Relaxed surfaces of Hg2MoO4 (P21/c)

Miller indices refer to the conventional cell with roughly a = 5.2 Å, b = 9.1 Å, c = 10.9 Å, beta = 101.0°. A slab's termination, or an adsorbate's site, needn't be the most stable one. Unless it was free, the lattice is the bulk crystal's, which may come from another functional.

A (102) slab (24 Hg, 12 Mo and 48 O atoms), relaxed in r2SCAN+rVV10:
84
Lattice="8.9336 0 0 0 16.2877 0 0 0 24.9066" pbc="T T F"
O 0.158 7.626 7.346
O 4.309 15.769 7.346
O 0.792 1.524 8.331
O 3.674 9.668 8.331
Hg 1.954 3.223 8.757
O 4.821 6.909 8.802
Hg 2.513 11.367 8.757
O 8.58 15.053 8.802
O 6.948 1.082 8.941
O 6.452 9.226 8.941
Hg 3.313 5.368 8.982
Mo 0.408 7.913 8.996
Hg 1.154 13.512 8.982
Mo 4.058 16.057 8.996
Mo 8.564 0.51 9.251
Hg 5.634 3.064 9.309
Mo 4.836 8.654 9.251
Hg 7.766 11.208 9.309
O 4.094 1.551 9.382
O 2.026 7.354 9.429
O 0.373 9.695 9.382
O 2.44 15.498 9.429
Hg 6.985 5.217 9.522
Hg 6.416 13.361 9.522
O 8.158 6.927 9.971
O 5.243 15.071 9.971
O 0.156 3.878 10.624
O 4.311 12.022 10.624
O 8.861 0.697 10.966
O 4.54 8.841 10.966
O 3.691 5.741 11.648
O 0.775 13.885 11.648
O 4.865 3.051 12.012
O 8.535 11.195 12.012
Hg 2.608 7.557 12.119
Hg 1.859 15.701 12.119
O 6.497 5.354 12.194
O 6.903 13.497 12.194
Hg 3.423 1.416 12.33
Mo 0.421 3.992 12.339
Hg 1.044 9.56 12.33
Mo 4.046 12.136 12.339
Mo 4.888 4.759 12.568
Hg 7.89 7.335 12.576
Mo 8.513 12.903 12.568
Hg 5.511 15.479 12.576
O 2.03 3.397 12.713
O 2.437 11.541 12.713
Hg 7.075 1.194 12.787
Hg 6.325 9.338 12.787
O 0.398 5.7 12.894
O 4.069 13.844 12.894
O 8.158 3.01 13.258
O 5.242 11.153 13.258
O 4.394 8.054 13.941
O 0.073 16.198 13.941
O 4.623 4.873 14.283
O 8.778 13.017 14.283
O 3.691 1.824 14.935
O 0.776 9.968 14.935
Hg 2.518 3.534 15.385
Hg 1.949 11.678 15.385
O 6.493 1.397 15.477
O 8.561 7.2 15.525
O 6.907 9.541 15.477
O 4.84 15.344 15.525
Hg 1.167 5.687 15.598
Hg 3.299 13.831 15.598
Mo 0.369 0.097 15.655
Mo 4.098 8.241 15.655
Mo 4.875 0.838 15.91
Hg 7.78 3.382 15.925
Mo 8.525 8.981 15.91
Hg 5.621 11.526 15.925
O 2.481 7.669 15.965
O 1.986 15.813 15.965
O 0.354 1.842 16.104
Hg 6.421 5.528 16.15
O 4.113 9.986 16.104
Hg 6.98 13.672 16.15
O 5.259 7.227 16.576
O 8.141 15.371 16.576
O 4.625 1.125 17.56
O 8.776 9.269 17.56

A (102) slab with CO added as an adsorbate (1 C, 24 Hg, 12 Mo and 49 O atoms), relaxed in r2SCAN+rVV10 with the first 42 atoms held:
86
Lattice="8.9336 0 0 0 16.2877 0 0 0 24.9066" pbc="T T F"
O 0.158 7.626 6.096
O 4.309 15.769 6.096
O 0.792 1.524 7.081
O 3.674 9.668 7.081
Hg 1.954 3.223 7.507
Hg 2.513 11.367 7.507
O 4.821 6.909 7.552
O 8.58 15.053 7.552
O 6.948 1.082 7.691
Hg 3.313 5.368 7.732
Mo 0.408 7.913 7.746
O 6.452 9.226 7.691
Hg 1.154 13.512 7.732
Mo 4.058 16.057 7.746
Mo 8.564 0.51 8.001
Mo 4.836 8.654 8.001
O 4.094 1.551 8.132
Hg 5.634 3.064 8.059
O 0.373 9.695 8.132
Hg 7.766 11.208 8.059
O 2.026 7.354 8.179
O 2.44 15.498 8.179
Hg 6.985 5.217 8.272
Hg 6.416 13.361 8.272
O 8.158 6.927 8.721
O 5.243 15.071 8.721
O 0.156 3.878 9.374
O 4.311 12.022 9.374
O 8.861 0.697 9.716
O 4.54 8.841 9.716
O 3.691 5.741 10.398
O 0.775 13.885 10.398
O 4.865 3.051 10.762
O 8.535 11.195 10.762
O 6.497 5.354 10.944
Hg 2.608 7.557 10.869
O 6.903 13.497 10.944
Hg 1.859 15.701 10.869
Hg 3.423 1.416 11.08
Mo 0.421 3.992 11.089
Hg 1.044 9.56 11.08
Mo 4.046 12.136 11.089
Mo 4.888 4.759 11.317
Hg 7.89 7.337 11.322
Mo 8.513 12.903 11.317
Hg 5.512 15.482 11.323
Hg 7.079 1.193 11.54
O 2.031 3.398 11.462
Hg 6.322 9.336 11.536
O 2.436 11.542 11.455
O 0.398 5.701 11.643
O 4.069 13.846 11.639
O 8.159 3.011 12.011
O 5.242 11.154 12.01
O 4.387 8.071 12.695
O 0.077 16.2 12.695
O 4.624 4.876 13.032
O 8.779 13.019 13.032
O 3.7 1.837 13.685
O 0.758 9.983 13.697
Hg 2.519 3.541 14.133
O 6.502 1.402 14.228
O 6.892 9.535 14.224
Hg 1.925 11.705 14.154
O 4.85 15.355 14.248
Hg 1.167 5.693 14.342
O 8.559 7.208 14.265
Hg 3.321 13.835 14.321
Mo 0.377 0.098 14.41
Mo 4.091 8.248 14.411
Mo 4.882 0.842 14.653
Hg 7.784 3.388 14.676
O 2.474 7.677 14.718
Mo 8.512 8.985 14.659
Hg 5.606 11.534 14.662
O 1.997 15.822 14.715
O 0.354 1.842 14.863
Hg 6.419 5.531 14.898
O 4.106 9.989 14.875
Hg 6.999 13.659 14.888
O 5.25 7.226 15.327
O 8.16 15.359 15.333
O 4.631 1.113 16.307
O 8.751 9.264 16.317
C 0.286 12.091 16.659
O 0.463 12.16 17.769

A (102) slab with CO added as an adsorbate (1 C, 24 Hg, 12 Mo and 49 O atoms), relaxed in r2SCAN+rVV10 with the first 42 atoms held:
86
Lattice="8.9336 0 0 0 16.2877 0 0 0 24.9066" pbc="T T F"
O 0.158 7.626 6.096
O 4.309 15.769 6.096
O 0.792 1.524 7.081
O 3.674 9.668 7.081
Hg 1.954 3.223 7.507
Hg 2.513 11.367 7.507
O 4.821 6.909 7.552
O 8.58 15.053 7.552
O 6.948 1.082 7.691
Hg 3.313 5.368 7.732
Mo 0.408 7.913 7.746
O 6.452 9.226 7.691
Hg 1.154 13.512 7.732
Mo 4.058 16.057 7.746
Mo 8.564 0.51 8.001
Mo 4.836 8.654 8.001
O 4.094 1.551 8.132
Hg 5.634 3.064 8.059
O 0.373 9.695 8.132
Hg 7.766 11.208 8.059
O 2.026 7.354 8.179
O 2.44 15.498 8.179
Hg 6.985 5.217 8.272
Hg 6.416 13.361 8.272
O 8.158 6.927 8.721
O 5.243 15.071 8.721
O 0.156 3.878 9.374
O 4.311 12.022 9.374
O 8.861 0.697 9.716
O 4.54 8.841 9.716
O 3.691 5.741 10.398
O 0.775 13.885 10.398
O 4.865 3.051 10.762
O 8.535 11.195 10.762
O 6.497 5.354 10.944
Hg 2.608 7.557 10.869
O 6.903 13.497 10.944
Hg 1.859 15.701 10.869
Hg 3.423 1.416 11.08
Mo 0.421 3.992 11.089
Hg 1.044 9.56 11.08
Mo 4.046 12.136 11.089
Mo 4.882 4.757 11.307
Hg 7.871 7.312 11.32
Mo 8.517 12.911 11.303
Hg 6.379 9.395 11.4
Hg 5.509 15.477 11.365
O 2.021 3.41 11.493
O 2.459 11.52 11.501
Hg 7.115 1.16 11.556
O 0.381 5.701 11.672
O 4.044 13.837 11.672
O 8.164 3.005 12.01
O 5.266 11.148 11.988
O 4.439 7.908 12.699
O 0.011 16.085 12.663
O 4.566 4.89 12.999
O 8.848 13.036 12.993
O 3.967 1.711 13.64
O 0.261 9.959 13.732
O 5.067 15.209 14.13
O 8.682 7.197 14.315
Mo 4.601 8.446 14.344
Hg 3.45 13.673 14.323
O 2.242 15.561 14.312
Mo 0.595 16.223 14.319
O 6.739 1.246 14.353
Hg 2.717 3.365 14.455
Hg 0.779 5.198 14.534
O 6.385 9.129 14.54
Mo 5.074 0.653 14.622
Hg 1.839 11.538 14.559
Hg 7.793 3.219 14.731
Mo 8.251 8.852 14.736
O 3.397 9.672 14.675
Hg 5.843 12.295 14.731
O 0.686 1.661 14.801
Hg 5.32 4.361 15.324
O 4.369 7.096 15.385
Hg 8.432 12.909 15.42
O 8.574 15.218 15.417
O 4.667 0.838 16.262
O 8.691 9.138 16.347
O 1.639 6.719 16.86
C 2.172 7.689 17.222
O 2.698 8.645 17.608

A (102) slab (24 Hg, 12 Mo and 48 O atoms), relaxed in HSE06+D4 with the first 42 atoms held:
84
Lattice="8.9336 0 0 0 16.2877 0 0 0 24.9066" pbc="T T F"
O 0.158 7.626 6.096
O 4.309 15.769 6.096
O 0.792 1.524 7.081
O 3.674 9.668 7.081
Hg 1.954 3.223 7.507
Hg 2.513 11.367 7.507
O 4.821 6.909 7.552
O 8.58 15.053 7.552
O 6.948 1.082 7.691
Hg 3.313 5.368 7.732
Mo 0.408 7.913 7.746
O 6.452 9.226 7.691
Hg 1.154 13.512 7.732
Mo 4.058 16.057 7.746
Mo 8.564 0.51 8.001
Mo 4.836 8.654 8.001
O 4.094 1.551 8.132
Hg 5.634 3.064 8.059
O 0.373 9.695 8.132
Hg 7.766 11.208 8.059
O 2.026 7.354 8.179
O 2.44 15.498 8.179
Hg 6.985 5.217 8.272
Hg 6.416 13.361 8.272
O 8.158 6.927 8.721
O 5.243 15.071 8.721
O 0.156 3.878 9.374
O 4.311 12.022 9.374
O 8.861 0.697 9.716
O 4.54 8.841 9.716
O 3.691 5.741 10.398
O 0.775 13.885 10.398
O 4.865 3.051 10.762
O 8.535 11.195 10.762
O 6.497 5.354 10.944
Hg 2.608 7.557 10.869
O 6.903 13.497 10.944
Hg 1.859 15.701 10.869
Hg 3.423 1.416 11.08
Mo 0.421 3.992 11.089
Hg 1.044 9.56 11.08
Mo 4.046 12.136 11.089
Mo 4.895 4.757 11.295
Mo 8.505 12.901 11.295
Hg 7.869 7.319 11.362
Hg 5.531 15.463 11.362
O 2.01 3.4 11.464
O 2.457 11.544 11.464
Hg 7.093 1.187 11.591
O 0.375 5.683 11.646
Hg 6.308 9.331 11.591
O 4.092 13.827 11.646
O 8.174 3.006 11.994
O 5.227 11.15 11.994
O 4.342 8.097 12.816
O 0.125 16.241 12.816
O 4.638 4.869 12.99
O 8.762 13.013 12.99
O 3.624 1.814 13.774
O 0.843 9.958 13.774
Hg 2.515 3.551 14.189
Hg 1.951 11.695 14.189
O 6.395 1.432 14.314
O 7.005 9.576 14.314
Hg 1.192 5.715 14.44
O 8.61 7.228 14.382
Hg 3.275 13.859 14.44
O 4.79 15.371 14.382
Mo 0.365 0.103 14.522
Mo 4.102 8.247 14.522
Mo 4.807 0.854 14.752
Hg 7.742 3.35 14.817
Mo 8.593 8.998 14.752
Hg 5.659 11.494 14.817
O 2.513 7.674 14.88
O 1.954 15.818 14.88
O 0.298 1.825 14.995
Hg 6.419 5.518 15.009
O 4.169 9.969 14.995
Hg 6.981 13.661 15.009
O 5.285 7.225 15.378
O 8.115 15.369 15.378
O 4.566 1.153 16.388
O 8.834 9.297 16.388
